Relaxed structures: Ge/GaAs0.5Sb0.5 on In0.1875Al0.125Ga0.6875As(110)

Each layer is strained to the substrate's lattice, and an alloy is one quasirandom cell.

Bulk Ge, strained in its (110) plane (Ge), relaxed in r2SCAN+rVV10:
{"group": "Imma", "cell": {"a": 3.975, "b": 4.055, "c": 5.734}, "sites": [["Ge", "4e", 0, 0.25, 0.1238]]}

Bulk GaAs0.5Sb0.5, strained in its (110) plane (8 As, 16 Ga and 8 Sb atoms), relaxed in r2SCAN+rVV10:
32
Lattice="8.1091 0 0 0 11.468 0 0 0 8.4466" pbc="T T T"
Ga 3.949 0.02 0.945
Ga 0.085 0.123 1.046
As 1.999 4.226 1.033
As 6.119 4.234 1.019
Ga 4.054 5.548 1.049
Ga 0.013 5.648 0.965
As 1.983 10.083 1.007
Sb 6.105 10.057 1.021
Ga 2.021 8.738 3.039
Sb 4.036 1.449 3.147
As 0.039 1.469 3.131
Ga 6.191 2.883 3.051
Sb 0.035 7.104 3.147
Sb 4.011 7.102 3.131
Ga 1.938 2.969 3.166
Ga 6.078 8.624 3.175
Ga 0.01 0.224 5.276
As 1.982 4.22 5.312
Sb 6.103 4.239 5.295
Ga 3.928 5.648 5.277
Sb 1.998 10.061 5.303
Sb 6.119 10.068 5.324
Ga 4.053 0.126 5.413
Ga 0.104 5.746 5.391
As 0.023 1.47 7.417
As 4.023 1.484 7.436
Ga 2.012 2.883 7.403
As 0.051 7.087 7.433
Sb 4.028 7.099 7.418
Ga 6.204 8.5 7.394
Ga 6.087 2.802 7.487
Ga 1.928 8.62 7.495

A superlattice of the two layers (16 As, 32 Ga, 64 Ge and 16 Sb atoms), relaxed in r2SCAN:
128
Lattice="8.1091 0 0 0 11.468 0 0 0 32.7923" pbc="T T T"
Ge 0.003 0.033 0.999
Ge 2.02 4.301 0.964
Ge 6.094 4.297 0.99
Ge 0.004 5.722 1.034
Ge 2.009 10.081 0.975
Ge 6.102 10.07 0.958
Ge 4.052 11.465 0.994
Ge 4.056 5.665 1.111
Ge 4.059 1.491 2.96
Ge 8.107 1.499 2.978
Ge 2.024 2.902 2.976
Ge 6.087 2.911 3.003
Ge 4.058 7.239 2.992
Ge 8.107 7.244 2.968
Ge 2.027 8.658 2.98
Ge 6.083 8.668 2.977
Ge 0.001 5.777 4.949
Ge 0.001 0.031 4.958
Ge 4.055 0.039 4.952
Ge 2.031 4.358 4.961
Ge 6.079 4.361 4.982
Ge 4.054 5.786 4.975
Ge 2.03 10.084 4.979
Ge 6.08 10.086 4.976
Ge 0.001 1.49 6.947
Ge 4.054 1.492 6.94
Ge 0.002 7.218 6.944
Ge 2.027 2.913 6.954
Ge 6.083 2.911 6.966
Ge 4.053 7.22 6.965
Ge 2.027 8.641 6.969
Ge 6.082 8.637 6.957
Ge 0 0.047 8.943
Ge 4.055 0.044 8.929
Ge 0.001 5.773 8.933
Ge 4.054 5.77 8.945
Ge 6.083 10.095 8.933
Ge 2.026 4.348 8.953
Ge 6.083 4.351 8.96
Ge 2.026 10.094 8.955
Ge 4.057 1.481 10.923
Ge 8.107 1.48 10.946
Ge 2.028 2.896 10.946
Ge 4.057 7.23 10.916
Ge 8.107 7.228 10.912
Ge 2.027 8.646 10.945
Ge 6.082 8.653 10.917
Ge 6.082 2.906 10.953
Ge 0 0.042 12.949
Ge 4.055 0.051 12.921
Ge 2.03 4.376 12.913
Ge 6.079 4.371 12.934
Ge 0.006 5.781 12.892
Ge 4.048 5.792 12.897
Ge 2.03 10.098 12.939
Ge 6.079 10.091 12.911
Ge 6.085 8.534 14.809
Ge 4.037 1.476 14.922
Ge 2.026 2.89 14.874
Ge 6.084 2.858 14.882
Ge 0.01 7.163 14.909
Ge 4.043 7.158 14.926
Ge 2.021 8.596 14.892
Ge 0.018 1.478 14.95
Ga 4.054 5.629 16.828
Ga 0.003 5.664 16.828
Ga 3.951 0.013 16.857
As 2.012 4.246 16.942
As 6.1 4.243 16.909
As 2.005 10.028 16.913
Ga 0.094 0.096 16.958
Sb 6.095 10.025 16.957
Ga 6.181 2.839 18.932
Ga 2.025 8.67 18.944
As 0.04 1.428 19.045
Sb 4.008 7.032 19.024
Sb 4.032 1.401 19.073
Ga 1.945 2.932 19.065
Sb 0.043 7.033 19.067
Ga 6.08 8.541 19.081
Ga 0.007 0.186 21.184
As 1.982 4.169 21.218
Sb 6.107 4.186 21.186
Ga 3.93 5.59 21.178
Sb 1.993 10.019 21.192
Sb 6.12 10.022 21.211
Ga 4.052 0.077 21.331
Ga 0.105 5.694 21.311
As 0.024 1.417 23.325
Ga 2.014 2.829 23.303
As 0.048 7.042 23.344
Sb 4.028 7.054 23.312
Ga 6.204 8.459 23.288
As 4.024 1.431 23.351
Ga 6.089 2.747 23.378
Ga 1.926 8.573 23.381
As 6.117 4.189 25.35
Ga 0.01 5.602 25.323
As 1.984 10.03 25.341
Ga 3.949 11.437 25.304
Ga 0.084 0.066 25.392
As 1.999 4.184 25.368
Ga 4.053 5.503 25.393
Sb 6.103 10 25.374
Ga 6.188 2.833 27.373
Ga 2.022 8.687 27.369
As 0.039 1.426 27.462
Sb 4.033 1.403 27.501
Ga 1.937 2.927 27.495
Sb 4.008 7.044 27.489
Sb 0.038 7.051 27.51
Ga 6.077 8.565 27.529
Ga 0.005 0.175 29.598
As 1.975 4.158 29.648
Sb 6.107 4.17 29.62
Ga 3.934 5.575 29.635
Sb 1.992 10.01 29.621
Sb 6.122 10.015 29.672
Ga 4.053 0.062 29.759
Ga 0.093 5.692 29.758
As 0.012 1.433 31.737
Sb 4.042 7.111 31.736
As 4.042 1.435 31.781
Ga 2.022 2.869 31.768
As 0.026 7.095 31.782
Ga 1.927 8.616 31.839
Ga 6.195 8.573 31.839
Ga 6.086 2.805 31.852
